Relaxed structures: Im-3m Mo(100) on R-3m BaNiF6(10-10)

5 cells of Mo(100) on 1 of BaNiF6(10-10), with [012] along [0001]; the film is strained by +2.9% and −1.8% in the plane and −0.2% along its normal. The learned potential PET-MAD placed the film on the substrate, for up to three pairs of terminations. DFT then relaxed up to 6 Å on each side of the interface, with the rest of the substrate held and the rest of the film rigid, and the same atoms of each slab alone.

The interface (Ba9F54Mo40Ni9), relaxed in r2SCAN+rVV10:
112
Lattice="6.913 0 0 0 7.2476 0 0 0 46.08" pbc="T T F"
F 4.551 0.002 7.053
F 6.704 1.224 7.743
F 6.718 6.045 7.737
Ni 5.646 0.003 8.439
Ba 2.163 0.003 8.624
F 4.596 5.967 9.148
F 4.587 1.271 9.159
F 0.101 3.626 9.191
F 2.233 2.408 9.804
F 2.23 4.847 9.805
F 6.691 0.001 9.911
Ni 1.189 3.625 10.574
Ba 4.68 3.625 10.621
F 0.163 2.381 11.322
F 0.164 4.865 11.327
F 2.381 7.245 11.321
F 4.504 1.238 12.015
F 2.292 3.623 11.988
F 4.507 6.014 12.013
Ni 3.453 0 12.743
Ba 6.901 0.001 12.727
F 4.701 3.624 13.404
F 2.397 1.238 13.457
F 2.397 6.009 13.457
F 6.82 2.386 14.119
F 6.82 4.862 14.119
F 4.516 0 14.172
Ba 2.304 3.624 14.834
Ni 5.761 3.624 14.834
F 0.093 0 15.497
F 4.701 2.386 15.549
F 4.701 4.862 15.549
F 2.212 1.238 16.212
F 2.212 6.009 16.212
F 6.82 3.624 16.264
Ni 1.152 0 16.926
Ba 4.609 0 16.926
F 0.093 1.238 17.641
F 2.397 3.624 17.589
F 0.093 6.009 17.641
F 4.516 2.386 18.304
F 4.516 4.862 18.304
F 2.212 0 18.356
Ba 0 3.624 19.018
Ni 3.456 3.624 19.018
F 4.701 0 19.681
F 2.397 2.386 19.733
F 2.397 4.862 19.733
F 6.82 1.238 20.396
F 4.516 3.624 20.448
F 6.82 6.009 20.396
Ba 2.322 -0.001 20.861
Ni 5.756 0 21.135
F 4.668 1.23 21.888
F 4.668 6.02 21.919
F 0.14 3.712 22.128
F 6.888 0.014 22.553
F 2.228 2.237 22.934
F 2.214 5.01 22.972
Ba 4.601 3.612 23.16
Ni 1.1 3.68 23.638
F 6.884 2.412 24.308
F 6.908 5.06 24.361
Ba 1.573 0.115 24.463
F 4.202 0.805 24.882
F 2.073 3.563 25.141
F 3.807 5.58 25.146
Ni 4.981 6.726 25.767
F 6.294 0.625 26.387
F 5.771 5.283 26.71
F 2.341 1.362 26.768
F 1.742 6.126 26.799
Mo 3.089 7.096 28.189
Mo 5.901 1.277 28.322
Mo 1.963 2.688 28.267
Mo 4.561 4.473 28.304
Mo 0.443 5.648 28.324
Mo 1.067 0.623 29.723
Mo 3.881 2.102 29.722
Mo 6.645 3.489 29.667
Mo 2.485 4.951 29.731
Mo 5.219 6.463 29.73
Mo 1.778 2.803 31.342
Mo 3.166 7.162 31.321
Mo 5.936 1.37 31.384
Mo 4.561 4.252 31.356
Mo 0.406 5.694 31.359
Mo 1.091 0.625 32.846
Mo 3.857 2.084 32.849
Mo 6.628 3.529 32.835
Mo 5.236 6.431 32.843
Mo 2.482 4.973 32.853
Mo 5.931 1.355 34.461
Mo 1.783 2.804 34.461
Mo 4.549 4.254 34.461
Mo 0.401 5.703 34.461
Mo 3.166 7.153 34.461
Mo 1.093 0.632 35.987
Mo 3.858 2.081 35.987
Mo 6.623 3.531 35.987
Mo 2.475 4.98 35.987
Mo 5.241 6.43 35.987
Mo 5.935 1.356 37.644
Mo 1.787 2.806 37.644
Mo 4.552 4.255 37.644
Mo 0.404 5.705 37.644
Mo 3.169 7.154 37.644
Mo 1.098 0.633 38.986
Mo 3.863 2.082 38.986
Mo 6.628 3.532 38.986
Mo 2.48 4.981 38.986
Mo 5.246 6.431 38.986

The strained slab of Im-3m Mo(100) alone (Mo40), relaxed in r2SCAN+rVV10:
40
Lattice="6.913 0 0 0 7.2476 0 0 0 24" pbc="T T F"
Mo 5.888 1.381 6.687
Mo 1.74 2.83 6.687
Mo 4.505 4.28 6.687
Mo 0.358 5.729 6.687
Mo 3.123 7.179 6.687
Mo 1.048 0.657 8.018
Mo 3.813 2.106 8.018
Mo 6.579 3.556 8.018
Mo 2.431 5.005 8.018
Mo 5.196 6.455 8.018
Mo 5.887 1.381 9.688
Mo 1.739 2.831 9.688
Mo 4.504 4.28 9.688
Mo 0.357 5.73 9.688
Mo 3.122 7.179 9.688
Mo 1.048 0.657 11.177
Mo 3.813 2.106 11.177
Mo 6.578 3.556 11.177
Mo 2.43 5.005 11.177
Mo 5.196 6.455 11.177
Mo 5.887 1.381 12.797
Mo 1.739 2.831 12.797
Mo 4.504 4.28 12.797
Mo 0.356 5.73 12.797
Mo 3.121 7.179 12.797
Mo 1.048 0.658 14.323
Mo 3.813 2.108 14.323
Mo 6.579 3.557 14.323
Mo 2.431 5.007 14.323
Mo 5.196 6.456 14.323
Mo 5.89 1.383 15.98
Mo 1.742 2.832 15.98
Mo 4.507 4.282 15.98
Mo 0.36 5.731 15.98
Mo 3.125 7.181 15.98
Mo 1.053 0.659 17.322
Mo 3.818 2.109 17.322
Mo 6.584 3.558 17.322
Mo 2.436 5.008 17.322
Mo 5.201 6.458 17.322
